Relaxed point defects in ScHf5N5 (C2/m)

Each is one defect in a periodic cell, named by the atoms that it adds and removes. Nearby atoms may have rearranged, and its site needn't be the most stable one. Unless it was free, the lattice is the bulk crystal's, which may come from another functional.

One Sc vacancy (Hf30N30Sc5), relaxed in r2SCAN:
65
Lattice="-3.0054 6.8058 -6.031 -6.0108 0 -12.062 -10.0875 0 -0.0012" pbc="T T T"
Hf -15.09 4.525 -15.072
N -12.057 2.264 -14.063
Hf -12.093 4.536 -14.059
N -7.023 4.535 -14.073
Hf -7.015 2.228 -14.015
Hf -14.097 2.236 -13.039
N -8.997 2.259 -13.046
N -14.06 4.528 -13.048
Hf -9.005 4.533 -13.044
Sc -11.055 2.259 -12.063
N -6.011 2.352 -12.062
N -11.055 4.537 -12.063
Sc -6.011 4.551 -12.062
Hf -13.15 0 -11.113
Hf -8.012 2.236 -11.086
N -13.112 2.259 -11.079
Hf -13.104 4.533 -11.081
N -8.049 4.528 -11.078
N -8.135 0 -11.025
Hf -10.076 0 -10.051
Hf -15.094 2.228 -10.111
N -10.052 2.264 -10.062
N -15.086 4.535 -10.052
Hf -10.016 4.536 -10.066
N -15.044 0 -9.983
Hf -7.024 0 -9.105
Hf -7.019 4.525 -9.053
Hf -12.085 2.281 -9.041
N -9.051 0 -8.038
Hf -4.033 0 -8.007
Hf -9.088 2.27 -8.028
N -4.018 2.27 -8.042
N -9.052 4.541 -8.032
Hf -4.009 4.577 -7.984
Hf -11.059 0 -7.026
N -6.005 0 -7.026
N -11.055 2.277 -7.017
Hf -6 2.273 -7.013
N -5.992 4.547 -7.015
Hf -11.091 4.57 -7.008
Sc -8.049 0 -6.032
N -3.005 0 -6.031
N -8.049 2.268 -6.032
Sc -3.005 2.255 -6.031
Sc -8.049 4.546 -6.032
N -3.005 4.454 -6.031
Hf -5.007 4.57 -5.055
N -10.094 0 -5.037
Hf -5.039 0 -5.038
Hf -10.099 2.273 -5.05
N -5.043 2.277 -5.047
N -10.107 4.547 -5.048
Hf -12.066 0 -4.056
Hf -12.089 4.577 -4.08
N -7.048 0 -4.025
N -12.08 2.27 -4.021
Hf -7.01 2.27 -4.035
N -7.047 4.541 -4.031
Hf -9.074 0 -2.959
Hf -4.013 2.281 -3.022
N -1.054 0 -2.08
Hf -6.022 0 -2.013
N -7.963 0 -1.038
Hf -2.949 0 -0.95
N -5.044 0 -0.001

One Hf vacancy (Hf29N30Sc6), relaxed in r2SCAN:
65
Lattice="-3.0054 6.8058 -6.031 -6.0108 0 -12.062 -10.0875 0 -0.0012" pbc="T T T"
Hf -18.056 4.584 -16.111
N -13.03 4.56 -16.087
Hf -15.079 4.517 -15.078
N -12.058 2.287 -14.061
Hf -7.048 2.27 -14.063
N -7.041 4.56 -14.069
Hf -12.102 4.584 -14.046
Hf -14.056 2.263 -13.055
N -14.059 4.542 -13.05
N -9.014 2.288 -13.048
Hf -9.007 4.578 -13.016
Sc -11.05 2.282 -12.073
Sc -6.015 4.524 -12.052
N -11.047 4.564 -12.083
Sc -6.031 0 -12.025
N -6.019 2.242 -12.042
Hf -13.044 0 -11.106
N -8.093 0 -11.145
Hf -8.059 2.228 -11.109
N -13.094 2.264 -11.075
Hf -13.097 4.543 -11.071
N -8.052 4.518 -11.077
N -15.015 0 -10.076
Hf -9.957 0 -10.058
Hf -15.051 2.221 -10.08
N -10.024 2.246 -10.056
N -15.095 4.519 -10.065
Hf -10.017 4.536 -10.061
Hf -12.074 2.289 -9.047
Hf -7.03 4.47 -9.047
N -9.133 0 -8.018
Hf -4.103 0 -8.035
Hf -9.097 2.221 -8.015
N -4.036 2.246 -8.038
N -9.053 4.519 -8.03
Hf -4.043 4.536 -8.032
Hf -11.104 0 -6.989
Hf -6.001 2.228 -6.985
N -11.053 2.264 -7.019
Hf -11.051 4.543 -7.024
N -6.008 4.518 -7.017
N -5.967 0 -6.949
Sc -8.029 0 -6.069
N -8.041 2.242 -6.052
N -3.024 0 -6.019
Sc -3.01 2.282 -6.021
Sc -8.045 4.524 -6.042
N -3.013 4.564 -6.011
Hf -5.053 4.578 -5.078
N -10.098 0 -5.049
Hf -5.017 0 -4.973
Hf -10.091 2.263 -5.04
N -5.046 2.288 -5.046
N -10.089 4.542 -5.044
Hf -12.074 0 -4.028
N -7.043 0 -4.028
N -12.089 2.287 -4.034
Hf -7.012 2.27 -4.03
Hf -9.068 0 -3.016
Hf -4.025 2.335 -3.016
Hf -6.062 0 -2.004
N -1.007 0 -2.004
Hf -3.032 0 -1.058
N -8.039 0 -0.984
N -5.025 0 -0.013

One N vacancy (Hf30N29Sc6), relaxed in r2SCAN:
65
Lattice="-3.0054 6.8058 -6.031 -6.0108 0 -12.062 -10.0875 0 -0.0012" pbc="T T T"
Hf -15.097 4.558 -15.089
N -12.058 2.27 -14.068
Hf -7.036 2.28 -14.053
Hf -12.087 4.533 -14.057
N -7.009 4.53 -14.056
N -14.064 4.54 -13.05
Hf -9.014 4.55 -13.066
Hf -14.062 2.261 -13.037
N -9.008 2.273 -13.045
Sc -11.054 2.275 -12.061
N -6.007 2.271 -12.052
N -11.056 4.537 -12.058
Sc -6.017 4.535 -12.071
Hf -13.029 0 -11.106
N -8.036 0 -11.067
N -13.076 2.271 -11.085
Hf -8.035 2.259 -11.066
Hf -13.096 4.53 -11.078
N -8.059 4.536 -11.077
Hf -10.007 0 -10.067
Hf -15.064 2.307 -10.067
N -10.052 2.275 -10.062
N -15.097 4.549 -10.063
Hf -10.024 4.532 -10.075
Hf -12.091 2.248 -9.058
Hf -7.071 0 -9.014
Hf -7.03 4.53 -9.042
N -9.071 0 -8.015
Hf -4.051 0 -8.024
Hf -9.082 2.273 -8.026
N -4.004 2.276 -8.025
N -9.052 4.535 -8.037
Hf -4.031 4.526 -8.022
Hf -11.055 0 -7.024
N -6.038 0 -7.002
N -11.058 2.266 -7.019
Hf -6.009 2.256 -7.035
Hf -11.056 4.545 -7.006
N -6.003 4.533 -7.014
Sc -8.055 0 -6.026
N -3.017 0 -6.026
N -8.051 2.268 -6.027
Sc -3.012 2.271 -6.04
Sc -8.049 4.531 -6.03
N -3.002 4.535 -6.021
Hf -5.054 0 -5.056
N -10.07 4.535 -5.054
N -10.09 0 -5.046
Hf -10.09 2.276 -5.047
N -5.053 2.27 -5.046
Hf -5.029 4.546 -5.035
Hf -12.057 0 -4.033
N -7.049 0 -4.031
N -12.091 2.257 -4.032
Hf -7.018 2.273 -4.044
Hf -12.058 4.499 -4.036
N -7.046 4.531 -4.031
Hf -9.063 0 -3.01
Hf -4.024 2.276 -3.011
Hf -6.074 0 -1.999
N -1 0 -2.003
N -8.038 0 -0.998
Hf -3.005 0 -0.973
Sc -10.107 0 -0.046
N -5.038 0 -0.006
